Relaxed point defects in Cu2HgSnTeS3 (Cm)

Each is one defect in a periodic cell, named by the atoms that it adds and removes. Nearby atoms may have rearranged, and its site needn't be the most stable one. Unless it was free, the lattice is the bulk crystal's, which may come from another functional.

Se in place of one Cu atom (Cu11Hg6S18SeSn6Te6, charge +1), loosely relaxed in r2SCAN:
48
Lattice="-3.9764 -8.1271 5.6616 3.9764 -8.1271 -5.6616 8.2226 -4.0635 5.6567" pbc="T T T"
S 4.073 -12.171 -1.373
Te 3.89 -8.054 -1.329
Se 0.747 -14.65 -0.39
Cu 3.974 -10.303 -0.075
Cu 7.909 -9.917 -0.022
Cu 4.013 -5.842 0.009
Cu 4.389 -13.905 0.081
Cu 0.007 -9.864 0.177
S 6.046 -6.278 1.046
S 10.188 -14.114 1.112
S 9.83 -10.229 1.142
S 5.941 -10.093 1.113
S 1.988 -5.991 1.107
S 2.001 -2.093 1.079
S 6.289 -14.352 1.224
S 2.033 -10.167 1.166
S 2.463 -13.953 1.33
Hg 5.886 -4.119 2.402
Hg 2.054 -16.278 2.641
Sn 9.98 -12.149 2.602
Sn 5.987 -8.163 2.644
Sn 1.89 -4.04 2.616
Sn 5.967 -16.332 2.681
Hg 6.109 -12.146 2.67
Hg 2.115 -8.038 2.716
Sn 1.968 -12.028 2.777
S 4.101 -16.261 4.265
S 8.172 -12.304 4.273
S 0.054 -12.151 4.293
S 4.16 -8.113 4.279
Te 8.086 -8.197 4.409
Te -0.045 -8.051 4.432
Te 3.998 -4.051 4.379
Te 8.191 -16.279 4.505
Te 4.074 -12.177 4.506
Cu 8.192 -10.482 5.649
Cu 0.073 -10.318 5.642
Cu 4.245 -6.298 5.634
Cu 8.207 -5.922 5.618
Cu 4.138 -14.496 5.672
Cu 4.214 -9.903 5.683
S 2.14 -10.05 6.736
S 6.166 -14.209 6.782
S 6.192 -10.229 6.836
Hg 6.258 -16.363 8.327
Sn 6.119 -12.247 8.255
Hg 6.311 -8.066 8.291
S 4.084 -12.46 9.641

Se in place of one Cu atom (Cu11Hg6S18SeSn6Te6, charge -1), loosely relaxed in r2SCAN:
48
Lattice="-3.9764 -8.1271 5.6616 3.9764 -8.1271 -5.6616 8.2226 -4.0635 5.6567" pbc="T T T"
S 4.069 -12.142 -1.364
Te 3.935 -8.076 -1.333
Cu 4.048 -10.295 -0.023
Cu 8.053 -9.832 0.043
Cu 4.038 -5.823 -0.04
Cu 4.163 -13.899 0.092
Cu 0.079 -9.873 0.127
Cu 0.063 -6.597 0.05
Cu 0.096 -2.265 0.248
S 6.052 -6.13 1.034
S 6.169 -14.222 1.137
S 6.032 -9.962 1.141
S 10.193 -14.162 1.169
S 2.14 -13.966 1.158
S 2.074 -10.172 1.185
S 9.998 -10.182 1.155
S 2.043 -6.022 1.154
S 2.099 -2.112 1.229
Hg 2.095 -16.064 2.599
Hg 6.139 -12.075 2.639
Sn 10.069 -12.142 2.583
Sn 6.032 -16.152 2.666
Sn 1.974 -12.119 2.713
Sn 6.074 -7.995 2.665
Sn 1.936 -4.075 2.687
Hg 2.065 -8.108 2.79
S 8.079 -5.316 3.911
S 8.225 -12.33 4.209
S 4.142 -16.186 4.251
S 0.07 -12.113 4.263
S 4.197 -8.032 4.265
Te 8.165 -8.464 4.424
Te -0.136 -8.025 4.421
Te 4.054 -3.996 4.418
Te 8.138 -16.2 4.457
Te 4.083 -12.083 4.461
Cu 0.079 -10.293 5.63
Cu 4.17 -14.389 5.663
Cu 4.276 -9.804 5.709
Cu 4.226 -6.236 5.665
S 6.232 -14.066 6.739
S 2.144 -9.878 6.682
S 6.275 -10.252 6.773
Hg 6.234 -16.137 8.244
Hg 2.063 -12.021 8.188
Hg 6.265 -8.182 8.311
Sn 5.882 -12.146 8.406
Se 4.105 -10.875 9.905

Se in place of one Cu atom (Cu11Hg6S18SeSn6Te6, atomic moments summing to 0.7 μB), loosely relaxed in r2SCAN:
48
Lattice="-3.9764 -8.1271 5.6616 3.9764 -8.1271 -5.6616 8.2226 -4.0635 5.6567" pbc="T T T"
Hg 6.028 -8.236 -2.981
S 4.06 -12.113 -1.412
Te 3.883 -8.033 -1.331
Cu 3.98 -10.274 -0.064
Se 0.852 -15.134 -0.039
Cu 7.943 -9.883 0.001
Cu 4.055 -5.812 -0.007
Cu 0.016 -1.922 -0.001
Cu 4.369 -13.794 0.068
S 10.2 -14.158 1.14
S 1.997 -10.197 1.109
S 9.855 -10.231 1.139
S 5.95 -10.054 1.123
S 6.064 -6.196 1.066
S 2.017 -6.011 1.101
S 2.028 -2.141 1.088
S 6.277 -14.269 1.171
S 2.528 -13.971 1.423
Sn 9.99 -12.163 2.585
Sn 5.961 -8.106 2.635
Sn 1.909 -4.082 2.616
Sn 5.992 -16.213 2.691
Hg 6.124 -12.132 2.701
Hg 2.029 -8.131 2.713
Sn 1.98 -12.021 2.763
S 4.106 -16.236 4.259
S 8.194 -12.3 4.265
S 0.059 -12.109 4.274
S 4.138 -8.08 4.264
Te 8.081 -8.235 4.396
Te -0.079 -7.951 4.399
Te 4.019 -4.02 4.355
Te 8.072 -16.502 4.517
Te 4.063 -12.101 4.516
Cu 4.142 -14.446 5.63
Cu 8.236 -14.128 5.615
Cu 0.039 -10.226 5.564
Cu 4.258 -6.265 5.623
Cu 8.203 -10.485 5.657
Cu 4.194 -9.828 5.73
S 6.191 -14.22 6.719
S 2.086 -9.939 6.726
S 6.192 -10.233 6.814
Hg 1.959 -12.095 8.076
Sn 6.113 -12.271 8.215
Hg 6.25 -16.328 8.311
Hg 6.164 -8.106 8.396
S 4.101 -12.515 9.635

Se in place of one Cu atom (Cu11Hg6S18SeSn6Te6, charge +1), loosely relaxed in HSE06:
48
Lattice="-3.9764 -8.1271 5.6616 3.9764 -8.1271 -5.6616 8.2226 -4.0635 5.6567" pbc="T T T"
S 4.07 -12.176 -1.422
Te 3.892 -8.079 -1.322
Se 0.682 -14.681 -0.452
Cu 3.99 -10.329 -0.045
Cu 7.95 -9.931 -0.004
Cu 4.019 -5.852 -0.013
Cu 4.323 -13.926 0.071
Cu 0.028 -9.874 0.175
S 10.18 -14.093 1.136
S 6.07 -6.297 1.079
S 1.991 -5.96 1.135
S 2.003 -2.077 1.141
S 2.042 -10.182 1.223
S 9.889 -10.238 1.191
S 5.97 -10.094 1.166
S 6.246 -14.369 1.276
S 2.373 -13.948 1.339
Hg 5.855 -4.141 2.401
Sn 10.011 -12.149 2.621
Sn 1.908 -4.024 2.627
Sn 5.963 -16.347 2.678
Hg 2.052 -16.222 2.652
Hg 6.12 -12.142 2.701
Sn 5.995 -8.164 2.658
Hg 2.086 -8.017 2.7
Sn 1.988 -12.041 2.789
S 4.119 -16.276 4.222
S 8.189 -12.31 4.237
S 0.06 -12.15 4.242
S 4.142 -8.114 4.221
Te 8.187 -16.328 4.434
Te 8.078 -8.158 4.402
Te -0.058 -8.056 4.41
Te 3.994 -4.057 4.372
Te 4.077 -12.168 4.513
Cu 8.191 -10.456 5.633
Cu 0.055 -10.319 5.638
Cu 8.214 -5.88 5.604
Cu 4.173 -14.491 5.662
Cu 4.194 -9.888 5.684
Cu 4.214 -6.32 5.652
S 6.192 -14.219 6.805
S 2.116 -10.056 6.773
S 6.193 -10.231 6.851
Sn 6.156 -12.241 8.224
Hg 6.243 -16.364 8.345
Hg 6.332 -8.055 8.266
S 4.109 -12.405 9.567

Se in place of one Cu atom (Cu11Hg6S18SeSn6Te6, atomic moments summing to 0.7 μB), loosely relaxed in HSE06:
48
Lattice="-3.9764 -8.1271 5.6616 3.9764 -8.1271 -5.6616 8.2226 -4.0635 5.6567" pbc="T T T"
S 4.061 -12.129 -1.457
Te 3.882 -8.051 -1.32
Se 0.805 -15.103 -0.155
Cu 4.291 -13.846 0.039
Cu 3.998 -10.303 -0.04
Cu 7.952 -9.891 -0.019
Cu 4.033 -5.814 -0.017
S 6.064 -6.208 1.1
S 2.004 -5.984 1.135
S 2.018 -2.122 1.137
S 6.223 -14.279 1.215
S 10.18 -14.13 1.173
S 2.012 -10.216 1.169
S 9.888 -10.225 1.17
S 5.972 -10.041 1.164
S 2.425 -13.988 1.405
Sn 10.013 -12.143 2.594
Sn 5.994 -8.1 2.647
Sn 1.917 -4.062 2.623
Hg 2.06 -16.328 2.694
Sn 6.028 -16.216 2.696
Hg 6.139 -12.112 2.707
Hg 2.049 -8.111 2.684
Sn 1.992 -12.048 2.766
S 4.128 -16.229 4.209
S 8.21 -12.296 4.228
S 0.06 -12.12 4.219
S 4.141 -8.073 4.203
Te 8.075 -8.212 4.393
Te -0.076 -8.004 4.39
Te 4.007 -4.028 4.362
Te 8.094 -16.497 4.488
Te 4.065 -12.115 4.507
Cu 8.239 -14.12 5.629
Cu 0.052 -10.272 5.606
Cu 8.216 -5.964 5.648
Cu 4.156 -14.448 5.653
Cu 8.199 -10.475 5.654
Cu 4.194 -9.831 5.694
Cu 4.229 -6.287 5.652
S 6.207 -14.213 6.759
S 2.102 -9.942 6.762
S 6.193 -10.234 6.852
Hg 1.954 -12.106 8.088
Sn 6.131 -12.257 8.204
Hg 6.224 -16.317 8.314
Hg 6.187 -8.083 8.386
S 4.122 -12.513 9.563

Se in place of one Cu atom (Cu11Hg6S18SeSn6Te6, charge -1), loosely relaxed in HSE06:
48
Lattice="-3.9764 -8.1271 5.6616 3.9764 -8.1271 -5.6616 8.2226 -4.0635 5.6567" pbc="T T T"
S 4.064 -12.149 -1.425
Te 3.946 -8.086 -1.318
Cu 4.05 -10.32 -0.007
Cu 8.07 -9.846 0.013
Cu 4.043 -5.83 -0.036
Cu 4.121 -13.917 0.067
Cu 0.066 -9.878 0.096
Cu 0.061 -6.587 0.062
Cu 0.073 -2.237 0.244
S 6.08 -6.15 1.087
S 6.142 -14.229 1.18
S 10.174 -14.139 1.199
S 2.096 -13.945 1.182
S 2.066 -10.179 1.225
S 10.043 -10.182 1.176
S 6.048 -9.963 1.167
S 2.044 -5.985 1.194
S 2.089 -2.108 1.268
Hg 2.082 -16.043 2.595
Sn 10.076 -12.124 2.585
Sn 6.048 -16.152 2.669
Sn 1.995 -12.115 2.722
Hg 6.142 -12.06 2.655
Sn 6.075 -8.015 2.664
Sn 1.958 -4.055 2.704
Hg 2.049 -8.091 2.77
S 8.11 -5.264 3.891
S 4.149 -16.189 4.185
S 8.234 -12.307 4.163
S 0.081 -12.123 4.215
S 4.19 -8.035 4.203
Te 8.138 -16.212 4.444
Te 8.139 -8.442 4.404
Te -0.129 -8.042 4.419
Te 4.073 -4.012 4.407
Te 4.077 -12.106 4.451
Cu 0.075 -10.317 5.643
Cu 4.2 -14.411 5.668
Cu 4.244 -9.817 5.674
Cu 4.208 -6.262 5.681
S 2.135 -9.883 6.73
S 6.243 -14.055 6.781
S 6.257 -10.25 6.79
Hg 6.219 -16.135 8.25
Hg 2.057 -12.02 8.179
Hg 6.248 -8.169 8.294
Sn 5.923 -12.13 8.393
Se 4.124 -10.915 9.897
